Relaxed structures: P42/mnm ZnF2(100) on P42/mnm SnO2(110)

3 cells of ZnF2(100) on 2 of SnO2(110), with [001] along [001]; the film is strained by +2.3% and −4.3% in the plane and +1.6% along its normal. The learned potential PET-MAD placed the film on the substrate, for up to three pairs of terminations. DFT then relaxed up to 6 Å on each side of the interface, with the rest of the substrate held and the rest of the film rigid, and the same atoms of each slab alone.

The interface (48 F, 48 O, 24 Sn and 24 Zn atoms), relaxed in r2SCAN+rVV10:
144
Lattice="3.2048 0 0 0 13.4405 0 0 0 53.76" pbc="T T F"
O 3.204 0 7.441
O 3.204 6.721 7.441
O 1.602 2.111 8.614
O 1.602 4.6 8.611
Sn 1.602 6.716 8.606
O 1.602 8.831 8.614
O 1.602 11.32 8.611
Sn 1.602 13.437 8.606
Sn 3.204 3.356 8.876
Sn 3.204 10.076 8.876
O 0.001 6.716 10.054
O 0.001 13.437 10.054
O 3.204 3.359 10.869
O 3.204 10.08 10.869
O 1.603 1.313 12.147
O 1.602 5.403 12.148
Sn 0 6.718 12.1
O 1.603 8.033 12.147
O 1.602 12.123 12.148
Sn 0 13.438 12.1
Sn 1.602 3.358 12.189
Sn 1.602 10.078 12.189
O 0 3.36 13.446
O 0 10.08 13.446
O 0 0 14.194
O 0 6.72 14.194
Sn 1.602 0 15.5
O 1.602 2.054 15.5
Sn 0 3.36 15.5
O 1.602 4.666 15.5
Sn 1.602 6.72 15.5
O 1.602 8.774 15.5
Sn 0 10.08 15.5
O 1.602 11.386 15.5
O 0 0 16.806
O 0 6.72 16.806
O 0 3.36 17.554
O 0 10.08 17.554
Sn 0 0 18.86
O 1.602 1.306 18.86
Sn 1.602 3.36 18.86
O 1.602 5.414 18.86
Sn 0 6.72 18.86
O 1.602 8.026 18.86
Sn 1.602 10.08 18.86
O 1.602 12.134 18.86
O 0 3.36 20.166
O 0 10.08 20.166
O 0 0 20.914
O 0 6.72 20.914
Sn 1.607 0.002 22.2
O 1.6 2.049 22.212
Sn 3.201 3.358 22.24
O 1.598 4.664 22.229
Sn 1.6 6.724 22.204
O 1.604 8.784 22.219
Sn 0.002 10.086 22.23
O 1.605 11.395 22.213
O 3.2 6.747 23.49
O 0.01 13.435 23.514
O 3.182 3.309 24.297
O 0.002 10.12 24.284
Sn 0.036 0.015 25.539
O 1.581 5.424 25.479
Sn 3.189 6.711 25.527
O 1.635 1.311 25.613
Sn 1.559 3.382 25.634
O 1.59 7.994 25.586
Sn 1.599 10.064 25.619
O 1.639 12.157 25.658
O 3.135 3.528 26.942
O 3.196 9.929 26.874
F 3.189 6.444 27.537
F 0.254 0.2 27.595
Zn 2.9 4.705 28.512
F 1.703 11.397 28.65
Zn 2.927 9.67 28.737
Zn 2.24 13.278 29.029
F 1.315 8.52 29.334
F 1.28 3.999 29.444
F 2.533 1.716 29.88
F 2.823 6.107 30.047
F 0.712 13.088 30.191
F 2.881 10.359 30.56
Zn 1.215 7.041 30.922
Zn 1.059 2.526 30.952
Zn 1.2 11.418 31.214
F 2.737 3.424 31.865
F 2.807 7.906 31.867
F 2.707 12.256 32.175
F 1.143 1.2 32.459
F 1.178 5.654 32.458
F 1.179 10.108 32.652
Zn 2.772 0.274 33.429
Zn 2.772 4.754 33.429
Zn 2.772 9.235 33.429
F 1.169 3.887 34.374
F 1.169 8.367 34.374
F 1.169 12.847 34.374
F 2.772 1.65 34.863
F 2.772 6.13 34.863
F 2.772 10.61 34.863
Zn 1.17 2.514 35.809
Zn 1.17 6.994 35.809
Zn 1.17 11.474 35.809
F 2.773 3.381 36.753
F 2.773 7.861 36.753
F 2.773 12.341 36.753
F 1.17 1.137 37.243
F 1.17 5.618 37.243
F 1.17 10.098 37.243
Zn 2.772 0.274 38.189
Zn 2.772 4.754 38.189
Zn 2.772 9.235 38.189
F 1.169 3.887 39.134
F 1.169 8.367 39.134
F 1.169 12.847 39.134
F 2.772 1.65 39.623
F 2.772 6.13 39.623
F 2.772 10.61 39.623
Zn 1.17 2.514 40.569
Zn 1.17 6.994 40.569
Zn 1.17 11.474 40.569
F 2.773 3.426 41.471
F 2.773 7.906 41.471
F 2.773 12.386 41.471
F 1.169 1.189 42.052
F 1.169 5.669 42.052
F 1.169 10.149 42.052
Zn 2.772 0.269 42.949
Zn 2.772 4.75 42.949
Zn 2.772 9.23 42.949
F 1.169 3.785 43.809
F 1.169 8.265 43.809
F 1.169 12.746 43.809
F 2.773 1.495 44.5
F 2.773 5.976 44.5
F 2.773 10.456 44.5
Zn 1.173 2.562 45.366
Zn 1.173 7.042 45.366
Zn 1.173 11.523 45.366
F 2.776 3.152 46.304
F 2.776 7.633 46.304
F 2.776 12.113 46.304

The strained slab of P42/mnm ZnF2(100) alone (48 F and 24 Zn atoms), relaxed in r2SCAN+rVV10:
72
Lattice="3.2048 0 0 0 13.4405 0 0 0 32" pbc="T T F"
F 1.177 0.921 6.711
F 1.177 5.4 6.712
F 1.177 9.88 6.71
Zn 2.779 0.332 7.647
Zn 2.779 4.812 7.648
Zn 2.779 9.292 7.647
F 1.174 3.724 8.495
F 1.174 8.204 8.496
F 1.174 12.685 8.496
F 2.776 1.541 9.203
F 2.776 6.022 9.203
F 2.776 10.502 9.202
Zn 1.174 2.515 10.056
Zn 1.174 6.995 10.057
Zn 1.174 11.475 10.056
F 2.776 3.438 10.947
F 2.776 7.918 10.947
F 2.776 12.398 10.948
F 1.173 1.194 11.535
F 1.173 5.673 11.535
F 1.173 10.155 11.535
Zn 2.776 0.28 12.431
Zn 2.776 4.76 12.431
Zn 2.776 9.24 12.431
F 1.173 3.892 13.376
F 1.173 8.373 13.376
F 1.173 12.853 13.376
F 2.776 1.655 13.865
F 2.776 6.136 13.865
F 2.776 10.616 13.865
Zn 1.174 2.519 14.811
Zn 1.174 6.999 14.811
Zn 1.174 11.48 14.811
F 2.777 3.386 15.755
F 2.777 7.866 15.755
F 2.777 12.346 15.755
F 1.174 1.143 16.245
F 1.174 5.623 16.245
F 1.174 10.103 16.245
Zn 2.776 0.28 17.191
Zn 2.776 4.76 17.191
Zn 2.776 9.24 17.191
F 1.173 3.892 18.136
F 1.173 8.373 18.136
F 1.173 12.853 18.136
F 2.776 1.655 18.625
F 2.776 6.136 18.625
F 2.776 10.616 18.625
Zn 1.174 2.519 19.571
Zn 1.174 6.999 19.571
Zn 1.174 11.48 19.571
F 2.776 3.432 20.473
F 2.776 7.912 20.473
F 2.776 12.392 20.473
F 1.173 1.194 21.054
F 1.173 5.675 21.054
F 1.173 10.155 21.054
Zn 2.776 0.275 21.951
Zn 2.776 4.755 21.951
Zn 2.776 9.235 21.951
F 1.173 3.791 22.811
F 1.173 8.271 22.811
F 1.173 12.751 22.811
F 2.776 1.501 23.502
F 2.776 5.981 23.502
F 2.776 10.461 23.502
Zn 1.177 2.568 24.367
Zn 1.177 7.048 24.367
Zn 1.177 11.528 24.367
F 2.78 3.158 25.306
F 2.78 7.638 25.306
F 2.78 12.118 25.306
